Relaxed structures from a DFT study of an N dangling bond (backed by three Ga) near the interface of Al2O3 on GaN(0001)

They can include metastable forms and reference structures, such as a clean host or a free molecule. Learned potentials proposed many of the starting structures, and made any amorphous part.

A reaction's end (Al52Ga75H4N75O79), relaxed in HSE06:
285
Lattice="11.4785 0 0 -0.4415 11.47 0 -0.3313 -0.3754 23.6772" pbc="T T T"
N 7.857 5.483 0.04
N 0.804 10.066 0.041
N 8.747 2.446 0.132
N 2.519 3.962 0.119
N 10.962 4.763 0.134
N 6.542 0.158 0.245
N 0.337 1.66 0.213
N 4.778 6.26 0.242
N 1.738 6.995 0.158
N 6.97 8.547 0.163
N 3.906 9.35 0.197
N 10.058 7.812 0.294
N 9.158 10.878 0.28
Ga 5.16 1.466 0.682
Ga 2.152 2.167 0.735
Ga 7.357 3.726 0.687
Ga 2.547 10.608 0.749
Ga 10.489 2.995 0.788
Ga 4.308 4.453 0.776
Ga 1.243 5.284 0.802
Ga 9.586 5.986 0.801
Ga 6.575 6.747 0.807
Ga 3.421 7.545 0.827
Ga 0.43 8.253 0.76
Ga 5.665 9.81 0.839
Ga 10.973 11.299 0.806
Ga 8.305 0.715 0.861
Ga 8.706 9.069 0.888
N 5.186 1.43 2.67
N 2.114 2.18 2.695
N 10.504 2.955 2.735
N 7.396 3.717 2.682
N 4.309 4.474 2.731
N 0.363 8.309 2.741
N 2.546 10.61 2.712
N 10.956 11.355 2.746
N 8.291 0.678 2.785
N 1.228 5.238 2.764
N 9.615 5.997 2.753
N 6.545 6.777 2.756
N 3.449 7.555 2.781
N 8.729 9.078 2.809
N 5.654 9.843 2.773
Ga 5.642 3.202 3.343
Ga 6.511 0.173 3.372
Ga 3.435 0.917 3.353
Ga 0.353 1.676 3.367
Ga 8.728 2.471 3.375
Ga 2.545 3.962 3.369
Ga 10.947 4.735 3.39
Ga 7.85 5.486 3.371
Ga 4.767 6.265 3.362
Ga 1.676 7.028 3.38
Ga 10.077 7.791 3.373
Ga 6.965 8.56 3.414
Ga 3.873 9.342 3.378
Ga 0.797 10.08 3.387
Ga 9.183 10.869 3.402
N 6.519 0.171 5.322
N 3.426 0.922 5.311
N 0.346 1.678 5.324
N 8.738 2.458 5.332
N 5.645 3.211 5.302
N 2.542 3.969 5.33
N 10.94 4.736 5.347
N 7.85 5.503 5.322
N 4.763 6.277 5.32
N 1.664 7.03 5.342
N 10.064 7.796 5.334
N 3.869 9.347 5.332
N 0.784 10.09 5.339
N 6.968 8.578 5.356
N 9.184 10.869 5.35
Ga 4.317 4.488 5.927
Ga 3.431 7.555 5.946
Ga 8.289 0.669 5.964
Ga 5.187 1.435 5.951
Ga 2.104 2.187 5.974
Ga 10.507 2.951 5.977
Ga 7.407 3.726 5.958
Ga 1.224 5.25 5.981
Ga 9.612 6.015 5.964
Ga 6.532 6.785 5.953
Ga 0.345 8.307 5.981
Ga 8.749 9.078 5.973
Ga 5.636 9.86 5.962
Ga 2.541 10.614 5.971
Ga 10.951 11.368 5.988
N -0.078 -0.107 7.946
N 8.29 0.662 7.919
N 5.173 1.442 7.899
N 2.093 2.189 7.936
N 10.513 2.943 7.938
N 7.41 3.732 7.91
N 4.314 4.503 7.874
N 9.602 6.014 7.917
N 6.541 6.808 7.9
N 3.425 7.567 7.901
N 0.343 8.305 7.941
N 8.761 9.084 7.927
N 5.631 9.877 7.911
N 2.526 10.619 7.921
N 1.213 5.252 7.957
Ga 8.734 2.446 8.539
Ga 5.631 3.224 8.505
Ga 2.568 3.971 8.528
Ga 4.768 6.294 8.483
Ga 6.975 8.611 8.518
Ga 3.861 9.36 8.531
Ga 6.51 0.198 8.558
Ga 3.42 0.918 8.574
Ga 0.341 1.659 8.616
Ga 10.899 4.74 8.568
Ga 7.84 5.522 8.56
Ga 1.674 7.049 8.565
Ga 10.06 7.781 8.58
Ga 0.785 10.075 8.61
Ga 9.191 10.872 8.577
N 5.624 3.246 10.436
N 4.78 6.319 10.409
N 6.481 0.257 10.509
N 3.393 0.916 10.531
N 8.736 2.455 10.477
N 2.597 3.973 10.489
N 10.865 4.742 10.542
N 7.805 5.53 10.528
N 10.058 7.751 10.535
N 6.981 8.67 10.454
N 3.848 9.383 10.472
N 9.213 10.886 10.527
N 0.332 1.631 10.61
N 1.696 7.026 10.556
N 0.794 10.017 10.58
Ga 7.386 3.713 11.048
Ga 1.216 5.209 10.978
Ga 10.471 2.928 11.133
Ga 4.372 4.555 11.052
Ga 6.508 6.874 11.077
Ga 3.49 7.595 11.062
Ga 8.768 9.11 11.091
Ga 5.622 9.931 11.06
Ga 8.278 0.674 11.173
Ga 5.128 1.518 11.168
Ga 2.111 2.206 11.159
Ga 0.33 8.233 11.236
Ga 2.53 10.607 11.21
Ga 9.529 6.02 11.269
Ga -0.515 11.272 11.297
H 8.327 0.643 12.715
O 1.063 5.006 12.805
O 6.592 7.398 12.845
O 7.307 3.341 12.873
O 4.788 4.784 12.901
O 3.93 7.557 12.857
O 9.073 8.981 12.925
O 5.325 10.043 12.877
O 4.732 1.951 12.954
O 1.836 2.426 12.992
O 10.402 2.994 13.082
O 9.043 6.145 13.14
O 0.204 7.851 13.137
O -0.253 10.734 13.108
O 2.547 10.826 13.098
Al 5.606 3.306 13.738
Al 8.154 7.684 13.669
Al 0.538 3.558 13.76
Al 5.312 8.438 13.798
Al 8.734 2.912 13.883
Al 4.076 6.11 13.851
Al 0.816 6.371 13.884
Al 4.151 10.938 13.958
Al 10.565 9.221 14.069
Al 1.128 11.106 14.327
Al 2.904 2.354 14.423
O 2.446 6.22 14.627
O 8.671 1.355 14.775
O -0.27 5.252 14.833
Al 9.355 5.755 14.922
O 6.96 8.643 14.85
O 5.555 0.507 15.013
O 4.136 3.563 14.97
O 4.288 9.462 14.986
O 5.055 6.88 15.074
O 9.601 7.649 15.106
O 3.096 0.724 15.198
O 6.644 3 15.236
O 8.943 4.055 15.161
O 0.683 9.571 15.216
O 9.448 10.291 15.226
O 0.469 0.749 15.264
O 1.417 3.111 15.287
Al 10.182 0.546 15.397
Al 7.039 1.198 15.597
O 7.519 5.975 15.705
Al 7.966 9.665 15.922
Al 6.485 7.354 16.129
Al 7.447 4.253 16.28
Al 2.492 6.601 16.327
Al 4.519 0.873 16.505
Al 0.688 2.067 16.64
Al -0.086 5.199 16.628
O 7.25 11.108 16.552
Al 4.344 3.95 16.676
O 0.789 6.714 16.724
Al 4.109 9.216 16.677
O 10.362 1.622 16.796
O 2.648 8.268 16.809
O 9.771 5.85 16.945
Al 0.936 8.948 16.853
Al 9.556 7.624 17.039
O 7.933 8.32 17.088
O 6.163 1.462 17.216
O 3.81 2.391 17.31
O 3.186 5.261 17.255
O 5.881 4.53 17.382
O 5.32 8.059 17.371
O 10.718 8.899 17.438
O 0.233 3.711 17.484
O 4.006 10.796 17.483
O 8.493 3.858 17.761
Al 9.479 2.461 18.028
Al 7.127 0.348 18.072
O 1.508 1.509 18.217
O 1.508 9.844 18.434
O 8.49 1.164 18.737
Al 9.05 5.368 18.709
Al 3.315 2.348 19.019
Al 2.846 5.42 19.045
O 9.633 7.187 18.992
Al 5.034 7.676 19.083
Al 10.292 9.374 19.101
Al 1.544 -0.007 19.194
Al 5.856 4.622 19.213
Al 0.342 3.495 19.344
O 5.919 10.78 19.263
O -0.631 11.083 19.271
O 10.536 2.259 19.449
O 2.215 3.799 19.421
O 10.715 4.971 19.411
O 4.532 5.991 19.407
O 1.625 6.677 19.377
O 3.724 8.829 19.41
O 8.695 10.132 19.384
Al 4.101 10.661 19.385
O 3.393 0.604 19.608
Al 1.91 8.485 19.631
Al 9.865 0.542 19.69
O 4.84 3.232 19.71
O 7.498 5.185 19.721
Al -0.261 6.682 19.821
O 6.468 8.081 19.947
Al 7.125 9.659 19.863
O 0.076 8.504 20.064
O 1.565 -0.284 21.127
O 0.522 3.613 21.292
O 3.97 10.624 21.332
O 9.331 0.643 21.415
O 6.75 2.109 21.367
O 2.031 8.674 21.431
O 3.373 2.311 21.539
O 5.735 4.791 21.537
O 10.722 6.298 21.53
Al 5.249 2.929 21.591
O 8.957 3.859 21.589
O 7.249 9.747 21.631
Al 3.144 0.45 21.688
Al 7.582 5.125 21.668
O 2.82 5.348 21.665
O 7.999 6.915 21.732
O 4.815 7.647 21.75
O 10.029 9.258 21.755
Al 0.474 9.582 21.791
Al 8.357 2.142 21.934
Al 2.179 3.606 21.928
Al 10.601 4.516 21.938
Al 6.626 8.071 21.912
Al 3.639 9.007 22.027
Al 4.489 5.933 22.092
Al 8.769 10.475 22.139
Al 9.613 7.518 22.156
H 2.206 5.909 22.261
H 6.247 -0.252 22.904
H -0.012 1.266 22.872
N 3.091 0.501 23.653
N 5.256 2.852 23.656
